Relaxed surfaces of NdCo2Ge2 (I4/mmm)

Miller indices refer to the conventional cell with roughly a = 4.0 Å, c = 10.3 Å. A slab's termination, or an adsorbate's site, needn't be the most stable one. Unless it was free, the lattice is the bulk crystal's, which may come from another functional.

A (103) slab with H added as an adsorbate (16 Co, 16 Ge, 1 H and 8 Nd atoms, net moment 0.2 μB), relaxed in r2SCAN with the first 20 atoms held:
41
Lattice="8.1732 0 0 2.1818 7.8997 0 0 0 24.5433" pbc="T T F"
Co 2.029 1.367 6.843
Co 6.115 1.367 6.843
Ge 4.176 6.967 6.855
Ge 8.262 6.967 6.855
Ge 4.073 2.411 7.249
Ge 8.159 2.411 7.249
Nd 2.067 4.772 7.278
Nd 6.154 4.772 7.278
Co 4.069 0.008 7.738
Co 8.156 0.008 7.738
Co 4.133 6.277 9.103
Co 8.219 6.277 9.103
Ge 4.08 3.958 9.467
Ge 8.167 3.958 9.467
Nd 1.984 1.544 9.739
Nd 6.07 1.544 9.739
Ge 2.091 7.026 9.952
Ge 6.177 7.026 9.952
Co 2.037 4.704 10.374
Co 6.124 4.704 10.374
Co 4.05 3.157 11.673
Co 8.133 3.153 11.67
Ge 3.993 0.836 12.089
Ge 8.079 0.836 12.092
Nd 4.102 6.32 12.278
Nd 8.176 6.329 12.349
Ge 1.995 3.889 12.57
Ge 6.1 3.888 12.576
Co 1.95 1.578 12.953
Co 6.039 1.572 12.953
Co 6.119 7.841 14.289
Co 10.191 7.84 14.289
Ge 2.047 5.5 14.68
Ge 6.065 5.483 14.674
Nd 4.021 3.044 14.761
Nd 8.102 3.141 14.85
Ge 5.998 0.751 15.161
Ge 1.899 0.85 15.19
Co 4.051 6.464 15.219
Co 8.128 6.288 15.405
H 8.249 5.029 16.339

A (103) slab with H added as an adsorbate (16 Co, 16 Ge, 1 H and 8 Nd atoms), relaxed in r2SCAN with the first 20 atoms held:
41
Lattice="8.1732 0 0 2.1818 7.8997 0 0 0 24.5433" pbc="T T F"
Co 2.029 1.367 6.843
Co 6.115 1.367 6.843
Ge 4.176 6.967 6.855
Ge 8.262 6.967 6.855
Ge 4.073 2.411 7.249
Ge 8.159 2.411 7.249
Nd 2.067 4.772 7.278
Nd 6.154 4.772 7.278
Co 4.069 0.008 7.738
Co 8.156 0.008 7.738
Co 4.133 6.277 9.103
Co 8.219 6.277 9.103
Ge 4.08 3.958 9.467
Ge 8.167 3.958 9.467
Nd 1.984 1.544 9.739
Nd 6.07 1.544 9.739
Ge 2.091 7.026 9.952
Ge 6.177 7.026 9.952
Co 2.037 4.704 10.374
Co 6.124 4.704 10.374
Co 8.131 3.148 11.678
Co 4.044 3.152 11.672
Ge 3.985 0.834 12.089
Ge 8.079 0.825 12.077
Nd 4.098 6.304 12.295
Nd 8.184 6.293 12.306
Ge 2.002 3.893 12.583
Ge 6.088 3.889 12.579
Co 6.036 1.576 12.913
Co 1.94 1.572 12.954
Co 6.098 7.89 14.311
Co 10.213 7.869 14.291
Ge 2.026 5.451 14.746
Ge 6.105 5.502 14.74
Nd 4.049 3.089 14.79
Nd 8.061 3.11 14.814
Ge 6 0.809 15.107
Ge 1.908 0.908 15.2
Co 4.06 6.501 15.191
Co 8.168 6.431 15.27
H 6.018 2.261 16.035

A (103) slab with H added as an adsorbate (16 Co, 16 Ge, 1 H and 8 Nd atoms, net moment 0.5 μB), relaxed in r2SCAN with the first 20 atoms held:
41
Lattice="8.1732 0 0 2.1818 7.8997 0 0 0 24.5433" pbc="T T F"
Co 2.029 1.367 6.843
Co 6.115 1.367 6.843
Ge 4.176 6.967 6.855
Ge 8.262 6.967 6.855
Ge 4.073 2.411 7.249
Ge 8.159 2.411 7.249
Nd 2.067 4.772 7.278
Nd 6.154 4.772 7.278
Co 4.069 0.008 7.738
Co 8.156 0.008 7.738
Co 4.133 6.277 9.103
Co 8.219 6.277 9.103
Ge 4.08 3.958 9.467
Ge 8.167 3.958 9.467
Nd 1.984 1.544 9.739
Nd 6.07 1.544 9.739
Ge 2.091 7.026 9.952
Ge 6.177 7.026 9.952
Co 2.037 4.704 10.374
Co 6.124 4.704 10.374
Co 4.045 3.148 11.668
Co 8.122 3.141 11.672
Ge 4.001 0.826 12.08
Ge 8.072 0.825 12.114
Nd 4.096 6.307 12.304
Nd 8.189 6.297 12.287
Ge 1.998 3.881 12.566
Ge 6.083 3.894 12.577
Co 1.952 1.562 12.927
Co 6.033 1.57 12.964
Co 6.129 7.87 14.292
Co 10.151 7.864 14.373
Nd 8.093 3.094 14.764
Nd 4.02 3.154 14.787
Ge 1.983 5.412 14.752
Ge 6.058 5.49 14.767
Ge 2.003 0.935 15.182
Ge 5.963 0.929 15.233
Co 4.006 6.51 15.197
Co 8.121 6.508 15.175
H 2.815 7.462 15.774

A (103) slab with S added as an adsorbate (16 Co, 16 Ge, 8 Nd and 1 S atoms, net moment 0.4 μB), relaxed in r2SCAN with the first 20 atoms held:
41
Lattice="8.1732 0 0 2.1818 7.8997 0 0 0 24.5433" pbc="T T F"
Co 2.029 1.367 6.843
Co 6.115 1.367 6.843
Ge 4.176 6.967 6.855
Ge 8.262 6.967 6.855
Ge 4.073 2.411 7.249
Ge 8.159 2.411 7.249
Nd 2.067 4.772 7.278
Nd 6.154 4.772 7.278
Co 4.069 0.008 7.738
Co 8.156 0.008 7.738
Co 4.133 6.277 9.103
Co 8.219 6.277 9.103
Ge 4.08 3.958 9.467
Ge 8.167 3.958 9.467
Nd 1.984 1.544 9.739
Nd 6.07 1.544 9.739
Ge 2.091 7.026 9.952
Ge 6.177 7.026 9.952
Co 2.037 4.704 10.374
Co 6.124 4.704 10.374
Co 4.021 3.137 11.666
Co 8.139 3.133 11.676
Ge 3.992 0.825 12.065
Ge 8.073 0.823 12.09
Nd 4.071 6.296 12.309
Nd 8.23 6.293 12.275
Ge 6.077 3.862 12.546
Ge 1.995 3.885 12.599
Co 1.94 1.563 12.955
Co 6.03 1.573 12.978
Co 3.954 0.037 14.27
Co 10.254 7.844 14.299
Ge 6.193 5.628 14.448
Ge 2.078 5.466 14.733
Nd 4.022 3.064 14.845
Nd 8.027 3.123 14.884
Ge 1.924 0.796 15.172
Ge 6.027 0.789 15.174
Co 8.228 6.408 15.236
Co 4.176 6.332 15.445
S 5.604 4.696 16.5

A (103) slab with S added as an adsorbate (16 Co, 16 Ge, 8 Nd and 1 S atoms, net moment 0.4 μB), relaxed in r2SCAN with the first 20 atoms held:
41
Lattice="8.1732 0 0 2.1818 7.8997 0 0 0 24.5433" pbc="T T F"
Co 2.029 1.367 6.843
Co 6.115 1.367 6.843
Ge 4.176 6.967 6.855
Ge 8.262 6.967 6.855
Ge 4.073 2.411 7.249
Ge 8.159 2.411 7.249
Nd 2.067 4.772 7.278
Nd 6.154 4.772 7.278
Co 4.069 0.008 7.738
Co 8.156 0.008 7.738
Co 4.133 6.277 9.103
Co 8.219 6.277 9.103
Ge 4.08 3.958 9.467
Ge 8.167 3.958 9.467
Nd 1.984 1.544 9.739
Nd 6.07 1.544 9.739
Ge 2.091 7.026 9.952
Ge 6.177 7.026 9.952
Co 2.037 4.704 10.374
Co 6.124 4.704 10.374
Co 4.045 3.144 11.673
Co 8.138 3.146 11.677
Ge 3.997 0.836 12.08
Ge 8.065 0.836 12.066
Nd 4.097 6.292 12.271
Nd 8.192 6.285 12.286
Ge 2.008 3.884 12.591
Ge 6.094 3.879 12.586
Co 1.933 1.561 12.946
Co 6.036 1.578 12.969
Co 3.92 0.016 14.274
Co 10.238 7.879 14.267
Ge 6.109 5.573 14.644
Ge 2.039 5.458 14.735
Nd 4.077 3.135 14.924
Nd 8.049 3.16 14.954
Ge 6.002 0.782 15.166
Ge 1.935 0.915 15.194
Co 8.173 6.421 15.204
Co 4.066 6.516 15.174
S 6.05 2.396 16.777

A (103) slab (16 Co, 16 Ge and 8 Nd atoms), relaxed in r2SCAN with the first 20 atoms held:
40
Lattice="8.1732 0 0 2.1818 7.8997 0 0 0 24.5433" pbc="T T F"
Co 2.029 1.367 6.843
Co 6.115 1.367 6.843
Ge 4.176 6.967 6.855
Ge 8.262 6.967 6.855
Ge 4.073 2.411 7.249
Ge 8.159 2.411 7.249
Nd 2.067 4.772 7.278
Nd 6.154 4.772 7.278
Co 4.069 0.008 7.738
Co 8.156 0.008 7.738
Co 4.133 6.277 9.103
Co 8.219 6.277 9.103
Ge 4.08 3.958 9.467
Ge 8.167 3.958 9.467
Nd 1.984 1.544 9.739
Nd 6.07 1.544 9.739
Ge 2.091 7.026 9.952
Ge 6.177 7.026 9.952
Co 2.037 4.704 10.374
Co 6.124 4.704 10.374
Co 4.046 3.148 11.669
Co 8.132 3.148 11.669
Ge 3.992 0.825 12.091
Ge 8.079 0.825 12.091
Nd 4.098 6.308 12.307
Nd 8.185 6.308 12.307
Ge 2.002 3.894 12.577
Ge 6.089 3.894 12.577
Co 1.95 1.574 12.941
Co 6.037 1.575 12.94
Co 6.098 7.842 14.305
Co 10.186 7.844 14.304
Nd 4.014 3.078 14.766
Nd 8.101 3.078 14.766
Ge 2.01 5.44 14.792
Ge 6.096 5.44 14.793
Ge 1.906 0.883 15.188
Ge 5.991 0.879 15.186
Co 4.054 6.482 15.204
Co 8.141 6.481 15.202
